Relaxed structures: Al0.6875Ga0.3125As0.0625P0.8125Sb0.125/In0.0625Al0.4375Ga0.5P on GaAs(001)

Each layer is strained to the substrate's lattice, and an alloy is one quasirandom cell.

Bulk Al0.6875Ga0.3125As0.0625P0.8125Sb0.125, strained in its (001) plane (11 Al, 1 As, 5 Ga, 13 P and 2 Sb atoms), relaxed in r2SCAN+rVV10:
32
Lattice="7.9917 0 0 0 7.9917 0 0 0 10.9052" pbc="T T T"
Ga 0.113 0.024 0.535
Ga 0.012 3.97 0.649
Ga 3.87 7.99 0.577
Al 3.98 3.996 0.683
P 1.965 0.027 1.998
Sb 6.011 0.005 2.019
P 1.972 3.978 2.003
P 6.017 3.959 2.001
Al 1.864 5.989 3.272
Al 1.982 2.018 3.39
Al 6.157 5.827 3.42
Ga 5.999 2.115 3.508
P 0.026 2.028 4.798
P 3.962 2.04 4.789
P 0.054 5.963 4.814
Sb 3.971 5.977 4.787
Al 0.042 0.011 6.11
Al 3.952 0.149 6.216
Al 0.027 3.983 6.176
Al 3.978 3.871 6.284
P 1.972 0.026 7.537
As 6.017 0.026 7.533
P 1.977 3.974 7.542
P 6.018 3.972 7.539
Al 1.998 5.975 8.834
Al 1.98 2.02 8.866
Al 6.009 2.039 8.93
Ga 5.991 5.955 8.894
P 0.027 2.028 10.186
P 3.966 2.026 10.203
P 0.025 5.967 10.191
P 3.965 5.966 10.199

A superlattice of the two layers (27 Al, 1 As, 19 Ga, 2 In, 43 P and 4 Sb atoms), relaxed in r2SCAN:
96
Lattice="7.9917 0 0 0 7.9917 0 0 0 32.2767" pbc="T T T"
Ga 0.117 0.043 0.547
Ga 3.861 0.002 0.633
Ga 0.002 3.952 0.663
Al 3.985 3.993 0.767
P 1.951 0.033 2.032
Sb 6.021 0.01 2.043
P 1.953 3.97 2.035
P 6.03 3.951 2.044
Al 1.851 5.987 3.289
Al 1.974 2.017 3.42
Al 6.168 5.83 3.439
Ga 6.003 2.11 3.541
P 0.026 2.025 4.825
P 3.96 2.039 4.805
P 0.054 5.962 4.836
Sb 3.97 5.976 4.787
Al 0.041 0.009 6.12
Al 3.95 0.144 6.219
Al 0.027 3.983 6.189
Al 3.977 3.873 6.288
P 1.971 0.022 7.534
As 6.017 0.023 7.528
P 1.978 3.974 7.545
P 6.017 3.972 7.539
Al 1.997 5.978 8.826
Al 1.981 2.013 8.855
Al 6.011 2.035 8.918
Ga 5.994 5.957 8.885
P 0.028 2.024 10.173
P 3.968 2.015 10.176
P 0.026 5.969 10.181
P 3.966 5.974 10.175
Ga 0.112 0.024 11.431
Ga 0.018 3.969 11.534
Al 3.978 3.994 11.531
Ga 3.877 7.989 11.467
P 5.995 3.958 12.844
P 1.972 0.027 12.884
Sb 6.011 0.004 12.919
P 1.999 3.976 12.866
Al 1.888 5.979 14.137
Al 2.006 2.025 14.258
Al 6.133 5.799 14.281
Ga 5.976 2.141 14.371
P 0.026 2.123 15.595
P 0.054 5.859 15.616
P 3.966 2.038 15.69
Sb 3.971 5.973 15.693
In -0.001 0.009 16.993
Ga 4.001 0.134 17.118
Al 0.039 3.976 17.056
Al 3.966 3.861 17.189
P 6.027 3.967 18.403
P 2.066 0.029 18.478
P 5.932 0.032 18.47
P 1.969 3.964 18.469
Al 2.012 5.996 19.735
Ga 5.982 5.987 19.719
Al 1.982 1.995 19.797
Al 6.013 2.011 19.777
P 4.002 5.987 21.046
P 7.989 6.002 21.035
P 4.002 2.004 21.06
P 7.988 1.993 21.1
Al 0 4.012 22.374
Ga 3.999 4.001 22.359
Ga 4 7.987 22.367
Ga 7.988 7.978 22.385
P 2.016 4.004 23.668
P 5.978 4.004 23.664
P 2.002 7.987 23.693
P 5.99 7.987 23.689
Al 2.015 2.013 24.987
Ga 5.977 2.009 24.978
Ga 2.016 5.985 24.993
Ga 5.975 5.987 24.987
P 7.987 2.091 26.248
P 4.002 1.993 26.328
P 7.987 5.91 26.255
P 4.001 6.002 26.33
Al 4.009 4.002 27.633
Al 7.975 4 27.64
In 7.989 0.003 27.674
Ga 3.998 7.987 27.663
P 2.004 4.004 28.918
P 5.983 4.005 28.981
P 2.103 7.988 29.076
P 5.889 7.989 29.081
Al 5.953 2.02 30.327
Al 2.035 2.05 30.274
Al 2.016 5.945 30.299
Ga 5.965 5.979 30.353
P 0.023 2.028 31.529
P 0.019 5.968 31.608
P 3.967 2.045 31.658
P 3.963 5.949 31.671
